Relaxed surfaces of CaGe2O5 (Pbam)

Miller indices refer to the conventional cell with roughly a = 7.3 Å, b = 8.3 Å, c = 5.7 Å. A slab's termination, or an adsorbate's site, needn't be the most stable one. Unless it was free, the lattice is the bulk crystal's, which may come from another functional.

A (201) slab (16 Ca, 32 Ge and 80 O atoms), relaxed in r2SCAN:
128
Lattice="8.2941 0 0 0 13.5825 0 0 0 27.5214" pbc="T T F"
O 5.964 0.857 7.331
O 6.478 7.648 7.331
O 4.467 3.538 8.145
Ca 5.703 5.66 8.076
O 7.974 10.33 8.145
Ca 6.738 12.452 8.076
O 7.946 4.996 8.158
O 4.495 11.787 8.158
Ge 5.325 2.048 8.349
Ge 7.116 8.839 8.349
O 1.037 2.067 8.535
O 3.11 8.858 8.535
Ge 8.233 3.391 8.856
Ge 4.208 10.182 8.856
O 6.724 2.672 9.344
O 5.718 9.463 9.344
O 1.809 6.344 9.372
O 2.338 13.135 9.372
O 4.565 1.03 9.69
O 7.876 7.821 9.69
O 4.263 6.358 9.781
O 8.178 13.149 9.781
Ge 1.268 0.907 9.944
Ca 2.965 4.227 9.89
Ge 0.09 5.97 9.898
Ge 2.879 7.698 9.944
Ca 1.182 11.018 9.89
Ge 4.057 12.761 9.898
O 0.558 4.186 10.337
O 3.589 10.977 10.337
O 6.603 5.643 10.458
O 5.838 12.434 10.458
O 2.458 2.005 10.838
O 1.689 8.796 10.838
Ge 7.091 0.003 11.243
Ge 5.35 6.795 11.243
O 0.077 1.379 11.319
O 4.636 3.451 11.287
O 4.07 8.17 11.319
O 7.805 10.242 11.287
Ge 4.155 1.627 11.479
Ge 8.286 8.419 11.479
Ca 6.914 3.346 11.571
Ca 5.527 10.137 11.571
O 0.56 6.582 11.667
O 3.587 13.373 11.667
O 5.896 1.16 12.013
O 6.545 7.951 12.013
O 2.458 4.505 12.378
O 1.689 11.297 12.378
O 4.757 5.864 12.731
O 7.684 12.655 12.731
Ca 1.421 2.316 13.03
Ge 4.149 4.03 13.01
Ca 2.727 9.107 13.03
Ge 8.292 10.821 13.01
Ge 1.213 5.659 13.07
Ge 2.934 12.45 13.07
O 3.728 2.213 13.227
O 0.029 4.231 13.178
O 0.419 9.004 13.227
O 4.118 11.022 13.178
O 5.871 3.704 13.707
O 6.571 10.495 13.707
O 1.724 0.031 13.814
O 2.423 6.822 13.814
O 7.875 1.522 14.295
O 8.265 6.295 14.344
O 4.566 8.313 14.295
O 4.176 13.086 14.344
Ca 5.568 1.419 14.491
Ge 7.081 4.867 14.452
Ge 4.145 6.496 14.511
Ca 6.874 8.211 14.491
Ge 5.36 11.658 14.452
Ge 0.002 13.287 14.511
O 3.537 4.663 14.791
O 0.61 11.454 14.791
O 5.836 6.021 15.144
O 6.605 12.812 15.144
O 1.749 2.575 15.508
O 2.398 9.366 15.508
O 7.734 3.944 15.854
O 4.707 10.735 15.854
Ca 2.767 0.389 15.95
Ge 0.008 2.107 16.043
Ca 1.38 7.18 15.95
Ge 4.139 8.899 16.043
O 0.489 0.284 16.234
O 4.224 2.356 16.203
O 3.658 7.075 16.234
O 8.217 9.147 16.203
Ge 2.944 3.732 16.278
Ge 1.203 10.523 16.278
O 6.605 1.73 16.683
O 5.836 8.522 16.683
O 1.691 4.883 17.063
O 2.456 11.674 17.063
O 7.736 6.34 17.185
O 4.705 13.132 17.185
Ge 5.415 2.828 17.577
Ge 8.204 4.556 17.623
Ca 5.329 6.299 17.632
Ge 7.026 9.619 17.577
Ge 4.237 11.347 17.623
Ca 7.112 13.091 17.632
O 4.031 4.168 17.741
O 0.116 10.959 17.741
O 0.418 2.705 17.831
O 3.729 9.496 17.831
O 6.485 4.183 18.15
O 5.956 10.974 18.15
O 2.577 1.063 18.177
O 1.571 7.854 18.177
Ge 4.086 0.344 18.666
Ge 0.061 7.135 18.666
O 5.184 1.668 18.987
O 7.257 8.459 18.987
Ge 1.178 1.687 19.172
Ge 2.969 8.478 19.172
O 0.32 0.197 19.376
Ca 2.591 4.866 19.445
O 0.348 5.53 19.363
O 3.827 6.988 19.376
Ca 1.556 11.657 19.445
O 3.799 12.321 19.363
O 1.817 2.878 20.19
O 2.331 9.67 20.19

A (201) slab (16 Ca, 32 Ge and 80 O atoms), relaxed in r2SCAN:
128
Lattice="8.2941 0 0 0 13.5825 0 0 0 27.0456" pbc="T T F"
O 1.748 6.446 7.519
O 2.399 13.237 7.519
O 4.692 0.962 7.96
O 7.749 7.753 7.96
O 0.341 4.372 8.096
O 3.806 11.163 8.096
Ca 2.658 4.332 8.192
Ca 1.489 11.123 8.192
Ge 8.292 6.068 8.301
O 4.124 6.253 8.284
Ge 4.15 12.859 8.301
O 0.023 13.044 8.284
Ge 1.369 0.691 8.505
Ge 2.778 7.483 8.505
O 2.432 2.093 8.9
O 1.715 8.884 8.9
O 6.62 5.638 9.037
O 5.821 12.429 9.037
O 4.652 3.527 9.364
O 7.789 10.318 9.364
Ge 7.078 0.011 9.549
Ca 7.018 3.436 9.544
Ge 5.363 6.803 9.549
Ca 5.423 10.227 9.544
O 0.083 1.463 9.567
Ge 4.232 1.729 9.554
O 4.064 8.254 9.567
Ge 8.209 8.52 9.554
O 0.779 6.68 9.933
O 3.368 13.471 9.933
O 5.933 1.253 10.252
O 6.508 8.045 10.252
O 2.457 4.544 10.555
O 1.69 11.335 10.555
O 4.711 5.916 11.019
O 7.73 12.707 11.019
Ge 4.191 4.075 11.132
Ge 8.25 10.866 11.132
Ca 1.438 2.328 11.325
O 3.742 2.273 11.308
O 0.405 9.064 11.308
Ca 2.709 9.119 11.325
O 0.062 4.252 11.365
Ge 1.248 5.688 11.363
O 4.085 11.044 11.365
Ge 2.899 12.479 11.363
O 5.904 3.725 11.839
O 6.537 10.516 11.839
O 1.719 0.042 12.134
O 2.428 6.833 12.134
O 7.852 1.506 12.544
O 4.589 8.297 12.544
Ca 5.53 1.434 12.628
O 0.001 6.275 12.638
Ca 6.911 8.226 12.628
O 4.146 13.066 12.638
Ge 7.108 4.838 12.655
Ge 5.333 11.629 12.655
Ge 4.153 6.481 12.775
Ge 8.288 13.272 12.775
O 3.559 4.633 12.931
O 0.589 11.424 12.931
O 5.878 6.004 13.364
O 6.563 12.795 13.364
O 1.731 2.553 13.681
O 2.416 9.344 13.681
O 7.706 3.924 14.114
O 4.736 10.715 14.114
Ge 0.006 2.075 14.27
Ge 4.141 8.867 14.27
Ca 2.764 0.331 14.418
O 4.148 2.282 14.407
Ge 2.961 3.719 14.39
Ca 1.383 7.122 14.418
O -0.001 9.073 14.407
Ge 1.186 10.51 14.39
O 0.442 0.259 14.502
O 3.705 7.051 14.502
O 6.575 1.724 14.911
O 5.866 8.515 14.911
O 1.757 4.832 15.206
O 2.39 11.623 15.206
Ge 5.395 2.869 15.682
O 4.209 4.304 15.681
Ca 5.585 6.229 15.721
O 7.889 6.284 15.738
Ge 7.046 9.66 15.682
O 8.232 11.096 15.681
Ca 6.856 13.02 15.721
O 4.552 13.075 15.738
Ge 0.044 4.482 15.913
Ge 4.103 11.273 15.913
O 0.564 2.641 16.027
O 3.583 9.432 16.027
O 6.604 4.013 16.491
O 5.838 10.804 16.491
O 2.361 0.512 16.794
O 1.786 7.303 16.794
O 4.926 1.877 17.113
O 7.515 8.668 17.113
Ge 4.062 0.037 17.492
O 8.211 0.303 17.478
Ge 1.216 1.754 17.497
Ca 2.871 5.121 17.502
Ge 0.085 6.828 17.492
O 4.23 7.094 17.478
Ge 2.931 8.545 17.497
Ca 1.276 11.912 17.502
O 0.505 5.03 17.682
O 3.642 11.821 17.682
O 2.473 2.919 18.009
O 1.674 9.71 18.009
O 6.579 6.464 18.146
O 5.862 13.255 18.146
Ge 6.925 1.074 18.541
Ge 5.516 7.865 18.541
Ge 4.145 2.489 18.745
Ge 0.003 9.28 18.745
O 8.271 2.304 18.762
O 4.171 9.095 18.762
O 4.488 4.185 18.95
Ca 6.805 4.225 18.853
Ca 5.636 11.016 18.853
O 7.953 10.976 18.95
O 3.602 0.804 19.086
O 0.545 7.595 19.086
O 5.895 2.111 19.527
O 6.546 8.902 19.527

A (100) slab (8 Ca, 16 Ge and 40 O atoms), relaxed in r2SCAN:
64
Lattice="5.7224 0 0 0 8.2941 0 0 0 28.2931" pbc="T T F"
O 0 3.305 7.176
O 2.861 3.476 7.362
O 1.44 5.765 7.709
O 4.282 5.765 7.709
Ca 0 1.15 7.964
Ge 1.362 3.991 8.185
Ge 4.36 3.991 8.185
Ge 2.861 6.611 8.393
O 1.679 8.074 8.744
O 4.043 8.074 8.744
O 1.51 2.334 9.291
O 4.212 2.334 9.291
Ge 2.861 1.117 9.428
O 0 4.412 9.445
Ca 0 6.681 9.745
O 2.861 5.342 9.781
O 0 0.55 11.159
O 2.861 0.67 11.183
Ca 0 2.875 11.198
Ge 2.861 5.529 11.549
O 1.462 6.704 11.676
O 4.261 6.704 11.676
O 1.665 4.263 12.226
O 4.057 4.263 12.226
Ge 1.402 0.144 12.349
Ge 4.321 0.144 12.349
O 1.485 1.874 13.061
O 4.238 1.874 13.061
Ge 2.861 3.082 13.065
Ca 0 5.671 13.338
O 2.861 7.893 13.532
O 0 8.005 13.512
O 2.861 3.746 14.762
O 0 3.858 14.782
Ca 0 1.524 14.955
O 1.485 6.021 15.232
O 4.238 6.021 15.232
Ge 2.861 7.229 15.228
Ge 1.402 4.291 15.944
Ge 4.321 4.291 15.944
O 1.665 0.116 16.067
O 4.057 0.116 16.067
O 1.462 2.557 16.617
O 4.261 2.557 16.617
Ge 2.861 1.382 16.744
O 0 4.697 17.134
O 2.861 4.817 17.11
Ca 0 7.022 17.095
O 2.861 1.195 18.512
Ca 0 2.534 18.548
O 0 0.265 18.848
Ge 2.861 5.264 18.865
O 1.51 6.482 19.002
O 4.212 6.482 19.002
O 1.679 3.927 19.549
O 4.043 3.927 19.549
Ge 2.861 2.464 19.9
Ge 1.362 8.138 20.108
Ge 4.36 8.138 20.108
Ca 0 5.297 20.329
O 1.44 1.618 20.584
O 4.282 1.618 20.584
O 2.861 7.623 20.931
O 0 7.452 21.117

A (111) slab (12 Ca, 24 Ge and 60 O atoms), relaxed in r2SCAN:
96
Lattice="9.2869 0 0 3.526 9.4396 0 0 0 26.6537" pbc="T T F"
O 1.576 0.308 7.586
Ca 4.936 3.001 7.604
O 7.095 4.107 7.726
O 2.763 3.137 7.872
O 5.991 7.373 8.168
O 4.434 0.695 8.377
Ge 6.546 9.044 8.436
Ge 6.775 5.644 8.451
O 11.115 5.626 8.461
O 8.319 6.595 8.455
O 4.83 5.111 8.564
Ca 3.593 7.016 8.593
Ge 0.397 0.943 8.718
O 7.914 1.111 8.766
Ge 1.86 3.92 9.105
O 10.744 7.951 9.159
Ge 9.754 6.424 9.451
O 0.949 2.297 9.652
O 5.391 2.74 9.886
O 3.799 9.016 9.878
Ca 7.849 3.158 9.998
O 9.694 4.657 10.12
O 6.602 9.3 10.214
Ge 4.525 1.178 10.29
Ge 4.863 4.608 10.337
O 6.64 5.185 10.268
Ge 11.233 9.282 10.267
O 3.104 3.958 10.504
O 4.26 6.348 10.804
O 5.894 0.148 10.879
O 8.993 6.929 11.099
Ca 6.572 7.202 11.343
O 8.242 1.166 11.525
Ca 1.41 0.822 11.605
O 11.303 7.968 11.711
O 3.7 1.764 11.813
Ge 3.096 3.51 12.325
O 4.919 4.217 12.268
Ge 3.359 6.9 12.3
Ge 9.497 8.211 12.322
O 1.31 2.932 12.519
O 7.591 3.43 12.463
Ca 9.423 4.977 12.499
O 4.756 8.127 12.524
O 2.554 5.298 12.706
O 7.732 8.44 12.912
Ge 7.49 1.711 13.135
O 7.164 5.822 13.194
O 6.593 0.145 13.46
Ge 6.267 4.257 13.519
O 9.55 6.967 13.742
O 1.916 0.67 13.947
O 3.16 3.035 14.135
O 3.24 7.28 14.129
Ca 4.334 0.991 14.155
O 6.166 2.538 14.191
Ge 1.374 2.458 14.328
Ge 7.786 7.196 14.332
O 8.838 1.751 14.385
Ge 4.637 8.507 14.354
O 10.057 4.203 14.84
O 5.98 7.44 14.943
Ca 3.06 5.146 15.049
O 5.514 4.802 15.129
Ca 10.71 8.205 15.311
O 8.29 8.478 15.554
O 7.863 5.82 15.775
O 3.736 9.059 15.85
O 1.366 2.009 16.149
Ge 8.894 1.36 16.316
O 7.117 0.783 16.386
Ge 9.231 4.79 16.364
Ge 6.05 6.125 16.386
O 10.681 6.107 16.44
O 4.063 1.311 16.533
Ca 5.908 2.81 16.655
O 8.366 3.228 16.768
O 4.197 6.391 16.775
O 3.521 3.671 17.002
Ge 7.529 8.984 17.203
Ge 2.61 2.048 17.549
O 6.539 7.456 17.495
O 5.842 4.857 17.887
Ge 4.073 5.025 17.936
O 8.927 0.857 18.09
Ca 4.403 8.392 18.061
O 2.642 0.341 18.192
Ge 6.982 0.323 18.202
Ge 10.737 6.363 18.217
O 8.963 8.813 18.198
O 9.323 5.273 18.277
O 11.292 8.034 18.486
O 1.707 2.831 18.782
O 6.661 1.861 18.927
Ca 8.821 2.967 19.05
O 2.894 5.66 19.068

A (010) slab (8 Ca, 16 Ge and 40 O atoms), relaxed in r2SCAN:
64
Lattice="5.7224 0 0 0 7.3145 0 0 0 31.6083" pbc="T T F"
O 1.573 6.543 6.75
O 2.967 1.564 7.763
Ge 2.61 7.171 7.915
O 2.487 4.338 8.027
Ca 0.43 5.157 8.168
Ge 2.822 2.92 8.88
O 4.002 6.653 9.041
O 1.543 6.84 9.389
O 4.292 2.835 9.881
O 1.458 2.662 9.997
Ca 5.653 0.964 10.239
Ge 2.878 6.47 10.585
O 2.859 4.723 11.018
O 0.031 4.779 11.122
Ge 1.388 3.594 11.626
Ge 4.347 3.642 11.594
O 4.103 7.283 11.646
O 1.714 7.2 11.837
O 5.7 2.467 12.114
O 2.886 2.475 12.215
Ge 2.868 0.806 12.923
Ca 0.001 6.262 13.047
O 4.226 4.423 13.338
O 1.485 4.364 13.362
O 4.252 0.759 14.087
O 1.508 0.874 14.148
Ca 5.714 2.677 14.425
Ge 2.859 4.438 14.577
O 2.843 6.175 15.158
O 0.02 6.167 15.335
Ge 1.41 0.024 15.803
O 4.051 3.649 15.786
O 1.672 3.666 15.823
Ge 4.313 7.29 15.805
O 5.702 1.147 16.274
O 2.879 1.139 16.45
Ge 2.863 2.877 17.032
Ca 0.008 4.638 17.183
O 4.214 6.44 17.46
O 1.471 6.556 17.521
O 4.238 2.95 18.246
O 1.496 2.891 18.27
Ca 5.721 1.052 18.562
Ge 2.854 6.509 18.685
O 2.836 4.84 19.393
O 0.023 4.848 19.494
O 4.008 0.115 19.772
O 1.619 0.032 19.962
Ge 1.375 3.673 20.015
Ge 4.334 3.721 19.982
O 5.691 2.535 20.486
O 2.864 2.591 20.591
Ge 2.845 0.845 21.023
Ca 0.069 6.351 21.369
O 4.264 4.653 21.611
O 1.43 4.48 21.727
O 4.18 0.474 22.219
O 1.721 0.661 22.567
Ge 2.9 4.394 22.728
Ca 5.292 2.158 23.441
O 3.236 2.977 23.581
Ge 3.113 0.143 23.693
O 2.755 5.75 23.845
O 4.149 0.771 24.858
